Relaxed surfaces of CuCs2SbSe4 (I-4)

Miller indices refer to the conventional cell with roughly a = 7.9 Å, c = 9.0 Å. A slab's termination, or an adsorbate's site, needn't be the most stable one. Unless it was free, the lattice is the bulk crystal's, which may come from another functional.

A (100) slab (6 Cs, 3 Cu, 3 Sb and 12 Se atoms), relaxed in r2SCAN:
24
Lattice="7.863 0 0 0 8.7863 0 0 0 28.1173" pbc="T T F"
Se 3.221 5.074 8.332
Se 5.856 7.887 9.087
Cs 7.76 4.713 9.695
Sb 3.915 6.564 10.135
Cs 3.922 2.152 10.23
Cu 7.57 8.341 10.588
Se 1.964 8.003 11.085
Se 5 5.356 12.107
Se 6.729 1.03 12.19
Se 1.888 3.666 12.962
Sb 0 2.35 14.059
Cu 3.932 4.414 14.059
Cs 0 6.671 14.059
Cs 3.932 8.537 14.059
Se 5.975 3.666 15.155
Se 1.134 1.03 15.927
Se 2.863 5.356 16.011
Se 5.899 8.003 17.032
Cu 0.293 8.341 17.529
Cs 3.941 2.152 17.887
Sb 3.948 6.564 17.982
Cs 0.103 4.713 18.423
Se 2.007 7.887 19.031
Se 4.642 5.074 19.786

A (100) slab (6 Cs, 3 Cu, 3 Sb and 12 Se atoms), relaxed in r2SCAN with the first 8 atoms held:
24
Lattice="7.863 0 0 0 8.7863 0 0 0 27.2574" pbc="T T F"
Se 1.02 0.885 12.122
Se 2.911 5.278 12.179
Se 5.869 7.901 13.096
Cu 0 0 14.116
Cs 3.932 2.197 14.116
Cs 0 4.393 14.116
Sb 3.932 6.59 14.116
Se 1.994 7.901 15.136
Se 7.475 1.131 8.327
Se 5.352 4.457 8.402
Se 3.697 6.056 8.765
Cs 3.935 0.984 9.226
Cs 7.849 6.802 10.096
Sb 0.254 2.533 10.265
Cu 4.509 4.769 10.528
Se 5.847 3.15 11.484
Se 4.996 5.272 16.038
Se 6.83 0.916 16.101
Se 1.896 3.489 17.132
Cu 4.17 3.786 17.665
Cs 7.799 6.379 17.896
Cs 3.897 0.258 18.064
Sb 0.087 1.901 18.183
Se 5.938 3.273 19.107

A (101) slab (12 Cs, 6 Cu, 6 Sb and 24 Se atoms), relaxed in r2SCAN with the first 26 atoms held:
48
Lattice="7.0861 0 0 1.639 13.0836 0 0 0 33.9579" pbc="T T F"
Cu 1.639 3.633 12.584
Cu 6.001 10.174 12.584
Se 3.86 4.548 12.754
Se 8.223 11.09 12.754
Cs 5.182 1.27 14.049
Cs 2.458 7.812 14.049
Se 1.631 2.412 14.661
Se 5.993 8.954 14.661
Cs 6.001 5.449 15.514
Cs 3.278 11.991 15.514
Sb 2.458 3.086 16.979
Sb 6.821 9.628 16.979
Se 2.154 5.617 17.093
Se 6.517 12.159 17.093
Se 4.912 2.676 17.548
Se 2.188 9.218 17.548
Cu 6.001 0.723 18.444
Cu 3.278 7.265 18.444
Se 1.137 1.639 18.614
Se 5.499 8.181 18.614
Cs 6.821 4.902 19.909
Cs 4.097 11.444 19.909
Se 3.27 6.045 20.52
Se 7.632 12.586 20.52
Cs 3.278 2.54 21.373
Cs 7.64 9.081 21.373
Cs 1.291 4.195 8.689
Se 4.865 5.153 8.783
Se 2.108 12.169 8.757
Cs 4.512 1.31 9.421
Cs 1.251 8.83 9.819
Sb 5.226 5.954 11.126
Se 4.825 8.487 11.183
Sb 2.54 12.552 11.16
Se 0.433 1.984 11.331
Se 7.671 5.683 11.802
Se 4.936 12.186 11.882
Sb 6.768 0.135 22.862
Sb 4.071 6.675 22.871
Se 6.374 2.674 23.188
Se 3.648 9.191 23.154
Se 6.528 6.412 23.414
Se 3.794 12.872 23.359
Cu 0.696 4.47 23.624
Cu 5.105 10.922 23.641
Se 2.857 4.938 24.327
Se 7.166 11.645 24.442
Cs 3.976 1.778 25.729

A (301) slab (10 Cs, 5 Cu, 5 Sb and 20 Se atoms), relaxed in r2SCAN with the first 15 atoms held:
40
Lattice="7.863 0 0 3.9315 13.7533 0 0 0 28.5359" pbc="T T F"
Cu 3.932 3.086 11.957
Cs 7.863 5.191 12.585
Se 5.926 1.946 12.682
Se 4.952 12.924 12.811
Cs 3.932 7.296 13.213
Se 9.8 10.949 13.239
Sb 7.863 9.401 13.841
Se 2.911 3.364 14.122
Cu 3.932 11.506 14.469
Cs 7.863 13.611 15.097
Se 5.926 10.366 15.194
Se 8.883 7.59 15.323
Cs 7.863 1.962 15.725
Se 5.869 5.615 15.75
Sb 3.932 4.067 16.353
Cs 7.674 4.12 8.176
Se 5.76 7.554 8.196
Sb 3.756 5.979 8.717
Se 7.177 0.182 9.109
Cu 7.555 7.609 9.678
Cs 3.921 10.37 10.046
Se 9.834 7.285 10.121
Se 4.983 4.667 10.532
Cs 7.89 13.161 10.628
Se 1.945 2.598 10.703
Sb 7.886 0.99 11.334
Se 6.783 8.74 11.619
Se 10.738 11.846 16.599
Cu 7.76 6.228 16.972
Cs 3.993 8.193 17.572
Se 5.064 2.227 17.731
Se 1.697 5.358 18.278
Se 1.865 0.475 18.409
Cs 8.057 10.24 18.71
Sb 3.939 12.47 18.84
Cu 4.139 0.421 18.904
Se 7.632 6.472 19.308
Se 4.736 10.555 20.118
Cs 7.597 2.943 20.239
Se 9.777 13.283 20.201

A (001) slab (12 Cs, 6 Cu, 6 Sb and 24 Se atoms), relaxed in r2SCAN with the first 20 atoms held:
48
Lattice="7.863 0 0 0 15.726 0 0 0 29.5594" pbc="T T F"
Cs 0 0 12.583
Cu 3.932 3.932 12.583
Cs 0 7.863 12.583
Cu 3.932 11.795 12.583
Se 2.911 1.937 13.468
Se 4.952 5.926 13.468
Se 2.911 9.8 13.468
Se 4.952 13.789 13.468
Sb 3.932 0 14.78
Cs 0 3.932 14.78
Sb 3.932 7.863 14.78
Cs 0 11.795 14.78
Se 5.869 1.02 16.091
Se 1.994 6.843 16.091
Se 5.869 8.883 16.091
Se 1.994 14.706 16.091
Cu 0 0 16.976
Cs 3.932 3.932 16.976
Cu 0 7.863 16.976
Cs 3.932 11.795 16.976
Cs 3.994 11.582 8.646
Se 0.931 2.142 8.807
Se 0.678 10.165 8.76
Se 6.736 13.925 9.041
Cu 7.795 0.17 9.106
Se 7.196 5.999 9.136
Cs 3.849 7.128 10.095
Cs 3.873 0.376 10.286
Sb 7.813 3.972 10.337
Sb 0.011 11.942 10.298
Se 5.969 10.865 11.648
Se 2.006 12.91 11.588
Se 5.949 2.919 11.722
Se 1.839 4.82 11.836
Se 1.018 2.006 17.796
Se 6.901 5.835 17.776
Se 6.86 13.7 17.888
Se 1.005 9.808 18.008
Cs 3.936 7.673 19.056
Sb 0.051 3.913 19.192
Sb 7.83 11.787 19.253
Cs 3.982 0.306 19.428
Se 2.07 4.773 20.339
Se 5.93 3.411 20.528
Cu 3.843 11.692 20.471
Se 5.867 10.711 20.62
Se 1.853 12.695 20.756
Cs 7.647 7.411 21.033
